Relaxed surfaces of Co4Fe3Ga (Im-3m)

Miller indices refer to the conventional cell with roughly a = 5.7 Å. A slab's termination, or an adsorbate's site, needn't be the most stable one. Unless it was free, the lattice is the bulk crystal's, which may come from another functional.

A (110) slab (12 Co, 9 Fe and 3 Ga atoms, net moment 45.1 μB), relaxed in r2SCAN with the first 8 atoms held:
24
Lattice="4.9219 0 0 -1.6406 4.6404 0 0 0 24.1868" pbc="T T F"
Ga 0 0 11.089
Co 2.461 0 11.089
Co -0.82 2.32 11.089
Fe 1.641 2.32 11.089
Co 0.82 1.16 13.098
Fe 3.281 1.16 13.098
Fe 0 3.48 13.098
Co 2.461 3.48 13.098
Ga 1.641 2.32 6.932
Fe 0 0 7.124
Co 2.461 0 7.154
Co -0.82 2.32 7.154
Co 0.827 1.17 9.075
Fe 3.276 1.164 9.072
Fe 0.005 3.477 9.072
Co 2.454 3.471 9.075
Fe 0 0 15.125
Co 2.461 0 15.107
Co -0.82 2.32 15.107
Ga 1.641 2.32 15.109
Co 0.794 1.122 17.092
Fe 3.265 1.171 17.09
Fe 0.016 3.469 17.09
Co 2.488 3.518 17.092

A (211) slab (20 Co, 15 Fe and 5 Ga atoms, net moment 76.2 μB), relaxed in r2SCAN:
40
Lattice="4.9219 0 0 0 8.0374 0 0 0 25.741" pbc="T T F"
Co 2.398 2.038 7.25
Fe 4.829 2.044 7.198
Ga 3.224 7.928 8.111
Co 0.752 0.039 8.285
Co 0.808 3.985 8.254
Fe 3.263 4.021 8.266
Fe 1.611 2.011 9.412
Co 4.061 1.996 9.416
Fe 1.671 6.022 9.369
Co 4.144 6.042 9.355
Fe 0.002 0 10.543
Co 2.468 8.032 10.536
Co 2.46 4.028 10.556
Ga 4.918 4.031 10.563
Co 0.808 2.016 11.722
Fe 3.268 2.006 11.72
Co 0.832 6.034 11.704
Fe 3.296 6.037 11.692
Ga 1.641 0.003 12.87
Fe 1.641 4.031 12.87
Co 4.102 4.026 12.87
Co 4.102 8.033 12.87
Fe 0.014 2.006 14.021
Co 2.474 2.016 14.019
Co 2.449 6.034 14.037
Fe 4.908 6.037 14.049
Fe 3.279 0 15.198
Co 0.821 4.028 15.185
Ga 3.285 4.031 15.178
Co 0.813 8.032 15.205
Fe 1.67 2.011 16.329
Co 4.142 1.996 16.325
Fe 1.61 6.022 16.372
Co 4.059 6.042 16.386
Co 2.529 0.039 17.456
Fe 0.018 4.021 17.475
Co 2.473 3.985 17.487
Ga 0.057 7.928 17.63
Co 0.883 2.038 18.491
Fe 3.374 2.044 18.543

A (321) slab (28 Co, 21 Fe and 7 Ga atoms, net moment 106.4 μB), relaxed in r2SCAN with the first 24 atoms held:
56
Lattice="4.9219 0 0 -1.6406 12.2773 0 0 0 25.532" pbc="T T F"
Ga 0 2.631 10.867
Co 2.461 2.631 10.867
Co -0.82 8.77 10.867
Fe 1.641 8.77 10.867
Co 0.82 0.438 11.627
Fe 3.281 0.438 11.627
Fe 0 6.577 11.627
Co 2.461 6.577 11.627
Co 0.82 4.385 12.386
Fe 3.281 4.385 12.386
Ga 0 10.523 12.386
Co 2.461 10.523 12.386
Fe 1.641 2.192 13.146
Co 4.102 2.192 13.146
Co 0.82 8.331 13.146
Fe 3.281 8.331 13.146
Fe 0 0 13.905
Co 2.461 0 13.905
Co -0.82 6.139 13.905
Ga 1.641 6.139 13.905
Fe 0 3.946 14.665
Co 2.461 3.946 14.665
Co -0.82 10.085 14.665
Fe 1.641 10.085 14.665
Fe -0.089 1.314 7.197
Co 2.4 1.286 7.258
Ga 1.64 11.298 7.698
Co -0.831 11.428 7.918
Co 0.807 3.027 8.592
Fe 3.269 3.057 8.622
Fe 0 9.215 8.632
Co 2.464 9.223 8.673
Ga 3.239 6.962 9.23
Fe 1.609 0.872 9.374
Co 4.06 0.857 9.366
Co 0.777 7.037 9.428
Fe 1.669 4.824 10.086
Co 4.139 4.843 10.082
Co 0.818 10.964 10.103
Fe 3.272 10.958 10.106
Co 0.83 1.761 15.41
Ga 3.293 1.756 15.412
Fe -0.027 7.879 15.436
Co 2.425 7.896 15.458
Co 0.814 5.664 16.17
Fe 3.282 5.704 16.158
Fe 0.029 11.839 16.159
Co 2.501 11.823 16.156
Fe 1.654 3.495 16.918
Co 4.128 3.531 16.899
Co 0.892 9.695 16.891
Ga 3.344 9.509 17.035
Fe 0.008 1.326 17.644
Co 2.449 1.283 17.663
Co -0.763 11.473 18.287
Fe 1.728 11.455 18.348

A (310) slab (24 Co, 18 Fe and 6 Ga atoms, net moment 93.3 μB), relaxed in r2SCAN with the first 16 atoms held:
48
Lattice="5.6833 0 0 -2.8417 8.9861 0 0 0 24.0247" pbc="T T F"
Co 1.421 2.696 10.664
Co 4.262 2.696 10.664
Fe 0 7.189 10.664
Ga 2.842 7.189 10.664
Fe 0 0.899 11.563
Fe 2.842 0.899 11.563
Co -1.421 5.392 11.563
Co 1.421 5.392 11.563
Ga 0 3.594 12.462
Fe 2.842 3.594 12.462
Co -1.421 8.087 12.462
Co 1.421 8.087 12.462
Co 1.421 1.797 13.36
Co 4.262 1.797 13.36
Fe 0 6.29 13.36
Fe 2.842 6.29 13.36
Ga -0.001 5.395 7.07
Co 1.269 0.968 7.155
Co 4.414 0.965 7.155
Fe 2.842 5.409 7.188
Fe 0 8.155 7.917
Co 1.391 3.595 7.977
Co 4.292 3.595 7.977
Fe 2.842 8.124 7.979
Co -1.411 6.317 8.836
Co 1.41 6.317 8.835
Fe 0 1.807 8.889
Ga 2.842 1.816 8.857
Fe 2.841 4.484 9.739
Fe 0 4.485 9.755
Co -1.41 8.98 9.764
Co 1.41 8.979 9.765
Ga 2.84 0.002 14.254
Fe 5.68 0.006 14.269
Co 1.432 4.524 14.271
Co 4.254 4.508 14.288
Fe 0.018 2.691 15.11
Fe 2.824 2.693 15.147
Co -1.428 7.159 15.204
Co 1.427 7.155 15.209
Co 1.382 0.915 16.061
Co 4.276 0.921 16.062
Fe 0.002 5.351 16.06
Ga 2.863 5.359 16.231
Co 1.364 3.488 16.849
Fe -0.003 8.171 16.837
Co 4.356 3.279 16.891
Fe 2.842 8.138 16.869
